Relaxed surfaces of RhTe2 (Pa-3)

Miller indices refer to the conventional cell with roughly a = 6.5 Å. A slab's termination, or an adsorbate's site, needn't be the most stable one. Unless it was free, the lattice is the bulk crystal's, which may come from another functional.

A (301) slab (20 Rh and 40 Te atoms), relaxed in r2SCAN+rVV10:
60
Lattice="6.4704 0 0 0 20.4612 0 0 0 24.6253" pbc="T T F"
Te 2.296 19.519 7.363
Te 0.968 10.507 7.627
Te 5.998 5.672 7.675
Rh 6.41 8.174 8.011
Te 0.929 2.239 8.174
Rh 0.006 18.532 8.181
Te 4.129 17.486 8.27
Te 3.9 8.641 8.468
Te 2.3 13.641 8.672
Rh 3.127 1.04 8.923
Rh 3.177 11.19 8.909
Te 2.407 5.226 9.075
Te 5.606 0.197 9.163
Te 5.662 11.75 9.567
Te 0.88 16.722 9.722
Rh 0.079 4.129 9.813
Rh 0.053 14.217 9.936
Te 4.024 3.154 10.211
Te 0.803 8.224 10.318
Rh 3.182 7.185 10.733
Te 4.044 14.758 10.682
Rh 3.25 17.343 10.824
Te 2.378 19.897 10.787
Te 5.622 6.141 11.286
Te 2.393 11.279 11.317
Te 0.798 2.547 11.8
Rh 6.462 10.267 11.777
Te 5.673 17.87 11.821
Rh 6.439 20.459 11.809
Te 4.059 9.194 12.235
Te 0.824 14.336 12.391
Te 4.034 0.522 12.825
Rh 3.204 3.071 12.817
Te 2.438 5.661 12.805
Rh 3.227 13.264 12.848
Te 5.629 12.252 13.308
Te 2.387 17.39 13.339
Te 5.613 3.633 13.839
Rh 0.014 6.187 13.801
Te 0.809 8.772 13.944
Rh 6.417 16.345 13.892
Te 4.038 15.306 14.307
Te 0.789 20.377 14.414
Rh 3.288 9.313 14.689
Rh 3.314 19.401 14.812
Te 4.115 6.808 14.904
Te 2.427 11.781 15.058
Te 2.371 2.872 15.462
Te 5.643 18.304 15.551
Rh 6.363 2.029 15.702
Rh 6.412 12.34 15.716
Te 5.535 9.89 15.953
Te 0.665 14.889 16.158
Rh 3.241 4.998 16.445
Te 0.893 6.044 16.356
Te 4.164 0.83 16.452
Rh 3.175 15.357 16.614
Te 4.203 13.023 16.999
Te 2.762 17.859 16.951
Te 5.532 4.011 17.262

A (320) slab (24 Rh and 48 Te atoms), relaxed in r2SCAN+rVV10:
72
Lattice="6.4704 0 0 0 23.3293 0 0 0 27.2306" pbc="T T F"
Te 3.505 22.188 7.254
Te 5.479 18.554 7.691
Te 0.747 20.873 7.992
Rh 3.113 19.707 8.124
Te 2.242 17.252 8.397
Rh 3.344 0.732 8.972
Te 3.601 7.822 9.012
Te 5.57 4.235 9.399
Te 5.829 0.713 9.625
Rh 6.439 17.154 9.716
Te 0.83 6.489 9.768
Rh 3.218 5.337 9.879
Te 2.368 2.884 10.113
Te 4.149 20.396 10.32
Rh 0.081 21.536 10.544
Te 4.014 16.718 10.591
Rh 3.386 9.687 10.73
Te 2.465 22.664 10.822
Te 5.583 13.172 11.067
Te 0.916 19.088 11.129
Rh 0.027 2.673 11.413
Te 5.877 9.652 11.387
Rh 3.287 14.343 11.517
Te 0.829 15.377 11.49
Te 2.429 11.871 11.85
Te 4.152 6.009 12.129
Rh 0.104 7.141 12.287
Rh 3.327 18.834 12.276
Te 4.071 2.46 12.498
Te 2.491 8.276 12.577
Te 0.854 4.695 13.002
Te 5.709 22.213 12.964
Rh 0.05 11.676 13.133
Rh 3.311 0.02 13.233
Te 0.89 1.145 13.373
Te 5.729 18.62 13.399
Te 2.494 20.86 13.831
Te 4.125 15.006 13.858
Rh 0.076 16.131 13.998
Rh 3.285 4.475 14.097
Te 4.09 11.456 14.229
Te 2.474 17.267 14.266
Te 5.726 7.875 14.654
Te 0.836 13.691 14.733
Rh 3.339 9.01 14.944
Rh 0.092 20.647 14.955
Te 0.917 10.142 15.101
Te 5.664 4.281 15.381
Te 4.064 0.774 15.741
Rh 0.052 1.808 15.713
Te 2.642 6.499 15.844
Rh 3.262 13.479 15.817
Te 4.151 20.392 16.102
Te 2.348 2.979 16.163
Te 5.7 16.816 16.409
Rh 0.151 6.464 16.501
Te 0.778 22.762 16.64
Rh 3.316 17.944 16.686
Te 0.914 19.084 16.911
Te 5.603 13.267 17.118
Rh 6.453 10.814 17.351
Te 4.065 9.662 17.462
Rh 3.204 22.326 17.515
Te 2.593 15.438 17.606
Te 2.335 11.916 17.832
Te 0.366 8.329 18.219
Rh 0.109 15.419 18.259
Te 5.477 22.228 18.833
Rh 6.349 19.773 19.106
Te 3.982 18.608 19.238
Te 2.243 20.926 19.54
Te 0.27 17.292 19.976

A (221) slab (20 Rh and 40 Te atoms), relaxed in r2SCAN+rVV10 with the first 25 atoms held:
60
Lattice="9.1505 0 0 4.5753 13.7258 0 0 0 26.1447" pbc="T T F"
Te 10.233 4.616 10.916
Te 9.151 8.027 10.973
Te 12.521 12.922 11.426
Te 6.863 2.608 11.484
Rh 2.288 6.863 11.71
Rh 6.863 6.863 11.71
Te 6.863 11.118 11.936
Te 1.205 0.803 11.994
Te 4.575 5.699 12.447
Te 3.493 9.11 12.504
Rh 4.575 3.05 12.788
Rh 9.151 3.05 12.788
Te 4.575 0.402 13.13
Te 10.233 10.716 13.072
Te 7.946 5.297 13.583
Te 6.863 8.708 13.64
Rh 6.863 12.963 13.867
Rh 11.438 12.963 13.867
Te 2.288 3.493 14.093
Te 10.356 6.904 14.151
Te 4.575 11.799 14.603
Te 8.068 1.484 14.661
Rh 4.575 9.151 14.945
Rh 9.151 9.151 14.945
Te 5.658 3.091 15.229
Te 2.212 4.613 7.385
Te 5.226 2.082 7.992
Te 9.097 1.717 8.616
Rh 9.212 4.32 8.682
Rh 4.481 4.55 8.773
Te 5.91 12.169 8.857
Te 3.39 6.936 9.23
Te 11.41 10.787 9.373
Rh 2.262 0.789 9.716
Rh 6.817 0.787 9.722
Te 6.876 5.021 9.707
Te 5.754 8.457 9.805
Te 9.107 13.318 10.288
Te 3.399 3.008 10.418
Rh 4.597 10.706 10.76
Rh 9.166 10.72 10.809
Te 4.547 6.499 15.309
Te 7.949 11.343 15.654
Te 2.253 1.163 15.761
Rh 2.26 5.233 15.912
Rh 6.9 5.316 15.904
Te 10.219 12.995 16.111
Te 11.416 9.488 16.532
Te 8.019 7.555 16.855
Rh 4.55 1.415 16.976
Rh 9.112 1.465 16.968
Te 9.138 4.168 16.99
Te 5.755 9.166 17.409
Te 4.647 12.616 17.413
Te 3.826 3.973 17.658
Rh 6.884 11.481 17.919
Rh 11.391 11.867 17.925
Te 6.899 1.008 18.441
Te 3.272 0.058 18.931
Te 9.193 11.364 19.245

A (111) slab (12 Rh and 24 Te atoms), relaxed in r2SCAN+rVV10:
36
Lattice="9.1505 0 0 4.5753 7.9246 0 0 0 24.5632" pbc="T T F"
Te 5.322 0.4 7.36
Te 2.26 3.116 7.36
Te 6.143 4.409 7.36
Te 0 0 7.956
Rh 4.575 2.642 8.74
Rh 9.172 2.627 8.733
Rh 6.839 6.593 8.733
Rh 11.44 6.63 8.733
Te 9.151 5.283 8.942
Te 3.447 0.642 9.917
Te 6.871 2.664 9.917
Te 3.408 4.618 9.917
Te 10.265 1.989 10.935
Te 5.74 5.965 10.935
Te 11.446 7.896 10.935
Te 9.151 5.283 11.814
Rh 0 0 12.282
Rh 4.575 0 12.282
Rh 2.288 3.962 12.282
Rh 6.863 3.962 12.282
Te 4.575 2.642 12.749
Te 2.279 0.029 13.628
Te 7.986 1.96 13.628
Te 3.46 5.936 13.628
Te 10.318 3.307 14.647
Te 6.855 5.26 14.647
Te 10.278 7.283 14.647
Te 4.575 2.642 15.621
Rh 2.285 1.295 15.83
Rh 6.887 1.332 15.83
Rh 4.554 5.298 15.83
Rh 9.151 5.283 15.824
Te 0 0 16.607
Te 7.582 3.515 17.203
Te 11.466 4.809 17.203
Te 8.404 7.525 17.203

A (311) slab (24 Rh and 48 Te atoms), relaxed in r2SCAN+rVV10:
72
Lattice="9.1505 0 0 4.5753 15.1744 0 0 0 26.5592" pbc="T T F"
Te 6.865 14.16 7.386
Te 4.471 5.229 8.078
Te 5.46 8.462 8.113
Te 5.527 1.007 8.231
Te 9.115 7.608 8.529
Te 8.208 11.26 8.511
Te 7.801 3.823 8.563
Rh 6.796 6.25 8.672
Rh 9.164 13.715 8.679
Rh 4.715 13.777 8.738
Rh 2.235 6.311 8.774
Te 11.477 10.237 9.112
Te 11.502 13.07 9.587
Te 9.126 0.938 9.746
Te 10.209 4.461 10.043
Te 5.809 11.914 10.005
Rh 6.784 2.108 10.377
Rh 4.563 9.585 10.418
Rh 9.194 9.619 10.397
Rh 2.223 2.153 10.512
Te 4.498 3.471 10.484
Te 7.87 14.885 10.517
Te 3.447 7.236 10.747
Te 6.876 6.176 11.162
Te 6.876 8.978 11.589
Te 5.692 0.35 12.022
Te 9.153 11.723 12.005
Te 10.246 7.93 12.175
Rh 6.847 13.07 12.248
Rh 9.152 5.486 12.312
Rh 11.44 13.1 12.283
Rh 4.598 5.521 12.352
Te 4.567 14.522 12.386
Te 8.006 3.089 12.512
Te 3.418 10.687 12.537
Te 2.282 2.046 13.073
Te 2.294 4.851 13.486
Te 5.72 3.809 14.047
Te 5.733 11.385 14.022
Rh 4.574 1.412 14.247
Rh 9.127 1.377 14.208
Te 4.584 7.55 14.173
Rh 6.861 8.972 14.276
Rh 11.454 9.002 14.311
Te 8.055 14.142 14.384
Te 8.034 6.547 14.538
Te 9.148 10.349 14.554
Te 11.425 13.093 14.97
Te 6.85 0.721 15.397
Te 5.704 14.836 15.812
Rh 2.352 4.744 16.048
Te 10.431 7.187 16.043
Te 9.228 3.426 16.076
Rh 4.587 12.487 16.141
Rh 6.942 4.789 16.182
Rh 9.107 12.453 16.162
Te 3.517 2.436 16.516
Te 3.341 10.158 16.554
Te 4.6 5.959 16.813
Te 6.799 9.002 16.972
Te 6.824 11.835 17.447
Rh 2.34 0.586 17.785
Rh 4.436 8.294 17.821
Rh 6.929 0.647 17.888
Rh 9.137 8.357 17.88
Te 5.925 3.075 17.996
Te 10.093 10.812 18.048
Te 9.186 14.464 18.03
Te 8.199 5.891 18.328
Te 12.841 13.61 18.446
Te 9.254 1.668 18.481
Te 11.436 7.911 19.173

A (310) slab (20 Rh and 40 Te atoms), relaxed in r2SCAN+rVV10:
60
Lattice="6.4704 0 0 0 20.4612 0 0 0 25.5936" pbc="T T F"
Rh 3.371 17.246 7.638
Te 4.252 13.108 7.741
Te 5.81 16.751 8.033
Te 1.015 11.76 8.199
Rh 0.097 14.228 8.439
Te 2.522 15.195 8.721
Te 5.442 20.396 8.684
Te 2.161 18.995 8.992
Te 3.822 3.499 9.171
Rh 3.087 0.933 9.428
Rh 3.303 11.329 9.44
Te 0.713 2.061 9.629
Te 4.197 7.115 9.718
Te 0.932 5.712 10.128
Te 5.727 10.687 10.201
Rh 6.351 18.357 10.196
Rh 0.026 8.156 10.462
Te 2.478 9.149 10.71
Te 5.604 14.274 10.81
Te 3.929 17.875 11.174
Rh 3.255 5.14 11.292
Rh 3.183 15.301 11.322
Te 2.382 12.769 11.378
Te 4.061 1.026 11.742
Te 0.762 16.389 11.75
Te 0.804 19.971 12.138
Rh 6.464 2.057 12.228
Te 5.716 4.609 12.183
Rh 6.44 12.285 12.361
Te 2.398 3.104 12.719
Te 5.633 8.15 12.875
Rh 3.205 19.43 13.232
Te 2.48 6.645 13.41
Rh 3.229 9.196 13.366
Te 4.039 11.744 13.455
Te 3.997 15.326 13.844
Te 0.826 10.227 13.852
Te 5.617 18.945 14.215
Rh 0.02 6.114 14.301
Rh 6.418 16.414 14.271
Te 0.694 13.84 14.42
Te 2.369 17.441 14.784
Te 5.713 2.104 14.883
Rh 3.261 3.098 15.132
Te 2.492 0.567 15.392
Rh 3.116 13.358 15.397
Te 4.167 5.542 15.466
Te 0.962 4.139 15.875
Te 3.948 9.193 15.965
Rh 6.322 10.321 16.166
Rh 0.068 20.386 16.154
Te 0.587 7.754 16.423
Te 5.396 12.72 16.601
Te 2.207 11.319 16.91
Te 5.757 16.52 16.872
Rh 3.332 17.487 17.155
Te 4.25 19.955 17.395
Te 2.575 14.964 17.56
Te 1.017 18.607 17.853
Rh 0.136 14.469 17.955
